Relaxed crystal structures

CoBe4Ga (F-43m), relaxed in r2SCAN:
{"group": "F-43m", "cell": {"a": 5.946}, "sites": [["Co", "4a", 0, 0, 0], ["Ga", "4c", 0.25, 0.25, 0.25], ["Be", "16e", 0.626, 0.626, 0.626]]}

Co2Be9Ge (P-4m2), relaxed in r2SCAN:
{"group": "P-4m2", "cell": {"a": 4.138, "c": 5.838}, "sites": [["Ge", "1a", 0, 0, 0], ["Be", "1c", 0.5, 0.5, 0.5], ["Co", "2g", 0, 0.5, 0.2458], ["Be", "4j", 0.2543, 0, 0.3829], ["Be", "4k", 0.743, 0.5, 0.8682]]}

MgCo2Be8Si (P-4m2), relaxed in r2SCAN:
{"group": "P-4m2", "cell": {"a": 4.198, "c": 5.984}, "sites": [["Si", "1a", 0, 0, 0], ["Mg", "1c", 0.5, 0.5, 0.5], ["Co", "2g", 0, 0.5, 0.2278], ["Be", "4j", 0.2433, 0, 0.37], ["Be", "4k", 0.7496, 0.5, 0.8789]]}

MgCo2Be8Si (I-42d), relaxed in r2SCAN:
{"group": "I-42d", "cell": {"a": 5.962, "c": 11.882}, "sites": [["Mg", "4a", 0, 0, 0], ["Si", "4b", 0, 0, 0.5], ["Co", "8d", 0.2753, 0.25, 0.125], ["Be", "16e", 0.6212, 0.6291, 0.3113], ["Be", "16e", 0.8746, 0.8782, 0.3119]]}

MgCo2Be8Si (R3m), relaxed in r2SCAN:
{"group": "R3m", "cell": {"a": 4.207, "c": 20.655}, "sites": [["Mg", "3a", 0, 0, 0], ["Si", "3a", 0, 0, 0.5032], ["Co", "3a", 0, 0, 0.1294], ["Co", "3a", 0, 0, 0.6185], ["Be", "3a", 0, 0, 0.3121], ["Be", "3a", 0, 0, 0.8133], ["Be", "9b", 0.1671, 0.8329, 0.3989], ["Be", "9b", 0.1682, 0.8318, 0.8956]]}

MgCo2Be8Si (P3m1), relaxed in r2SCAN:
{"group": "P3m1", "cell": {"a": 4.217, "c": 6.848}, "sites": [["Mg", "1b", "1/3", "2/3", 0.0625], ["Co", "1b", "1/3", "2/3", 0.4513], ["Si", "1c", "2/3", "1/3", 0.5683], ["Co", "1c", "2/3", "1/3", 0.9241], ["Be", "1a", 0, 0, -0.0067], ["Be", "1a", 0, 0, 0.4992], ["Be", "3d", 0.8318, 0.1682, 0.2568], ["Be", "3d", 0.1669, 0.8331, 0.747]]}
